Relaxed structures: Fm-3m NdTe(100) on P4/mmm FePd(101)

3 cells of NdTe(100) on 5 of FePd(101), with [011] along [10-1]; the film is strained by +2.6% and +0.4% in the plane and −0.2% along its normal. The learned potential PET-MAD placed the film on the substrate, for up to three pairs of terminations. DFT then relaxed up to 6 Å on each side of the interface, with the rest of the substrate held and the rest of the film rigid, and the same atoms of each slab alone.

The interface (30 Fe, 12 Nd, 30 Pd and 12 Te atoms), relaxed in r2SCAN+rVV10:
84
Lattice="0 4.5977 0 -13.4995 0 0 0 0 38.4" pbc="T T F"
Fe -10.8 1.268 7.484
Fe -8.1 1.268 7.484
Fe -5.4 1.268 7.484
Fe -2.7 1.268 7.484
Fe 0 1.268 7.484
Pd -12.15 3.567 7.484
Pd -9.45 3.567 7.484
Pd -6.75 3.567 7.484
Pd -4.05 3.567 7.484
Pd -1.35 3.567 7.484
Pd -12.15 0.555 9.669
Pd -9.45 0.555 9.669
Pd -6.75 0.555 9.669
Pd -4.05 0.555 9.669
Pd -1.35 0.555 9.669
Fe -10.8 2.853 9.669
Fe -8.1 2.853 9.669
Fe -5.4 2.853 9.669
Fe -2.7 2.853 9.669
Fe 0 2.853 9.669
Pd -12.15 2.14 11.855
Pd -9.45 2.14 11.855
Pd -6.75 2.14 11.855
Pd -4.05 2.14 11.855
Pd -1.35 2.14 11.855
Fe -10.8 4.439 11.855
Fe -8.1 4.439 11.855
Fe -5.4 4.439 11.855
Fe -2.7 4.439 11.855
Fe 0 4.439 11.855
Fe -10.797 1.445 14.048
Fe -8.105 1.446 14.047
Fe -5.395 1.446 14.047
Fe -2.702 1.445 14.047
Pd -12.145 3.728 14.033
Pd -9.452 3.744 14.045
Pd -6.75 3.722 14.028
Pd -4.047 3.743 14.044
Pd -1.354 3.728 14.033
Fe 0 1.444 14.05
Pd -12.152 0.714 16.202
Pd -6.75 0.708 16.184
Pd -4.053 0.75 16.226
Pd -1.347 0.716 16.203
Pd -9.447 0.751 16.229
Fe -8.136 3.036 16.231
Fe -5.364 3.036 16.228
Fe -0.002 3.022 16.195
Fe -10.772 3.027 16.27
Fe -2.725 3.026 16.27
Pd -6.748 2.309 18.294
Fe -10.793 4.559 18.329
Fe -2.706 4.559 18.324
Pd -12.159 2.307 18.364
Pd -1.341 2.305 18.372
Fe -8.088 4.556 18.384
Fe -5.41 4.557 18.388
Pd -9.442 2.279 18.515
Pd -4.057 2.281 18.506
Fe 0.001 4.568 18.453
Nd -11.286 2.336 20.972
Nd -6.78 2.343 20.99
Nd -2.269 2.335 20.969
Te -9.042 0.055 21.135
Te -4.514 0.055 21.147
Te -0.028 0.05 21.268
Nd -9.004 0.05 24.297
Nd -4.553 0.05 24.302
Te -11.268 2.35 24.295
Te -2.287 2.35 24.295
Te -6.779 2.35 24.29
Nd -0.027 0.05 24.351
Te -9.025 0.064 27.405
Te -4.525 0.064 27.405
Te -0.025 0.064 27.405
Nd -11.276 2.362 27.561
Nd -6.776 2.362 27.561
Nd -2.276 2.362 27.561
Nd -9.019 0.059 30.487
Nd -4.519 0.059 30.487
Nd -0.019 0.059 30.487
Te -11.269 2.356 30.906
Te -6.769 2.356 30.906
Te -2.269 2.356 30.906

The strained slab of Fm-3m NdTe(100) alone (12 Nd and 12 Te atoms), relaxed in r2SCAN+rVV10:
24
Lattice="0 4.5977 0 -13.4995 0 0 0 0 24" pbc="T T F"
Te -9.034 0.084 7.042
Te -4.535 0.084 7.042
Te -0.035 0.084 7.044
Nd -11.283 2.384 7.545
Nd -6.783 2.384 7.545
Nd -2.286 2.383 7.545
Nd -9.036 0.089 10.281
Nd -4.534 0.089 10.28
Nd -0.035 0.089 10.282
Te -11.285 2.388 10.575
Te -6.785 2.388 10.575
Te -2.285 2.388 10.575
Te -9.034 0.099 13.545
Te -4.534 0.099 13.545
Te -0.034 0.099 13.545
Nd -11.285 2.398 13.701
Nd -6.785 2.398 13.701
Nd -2.285 2.398 13.701
Nd -9.028 0.095 16.627
Nd -4.528 0.095 16.627
Nd -0.028 0.095 16.627
Te -11.278 2.392 17.046
Te -6.778 2.392 17.046
Te -2.278 2.392 17.046
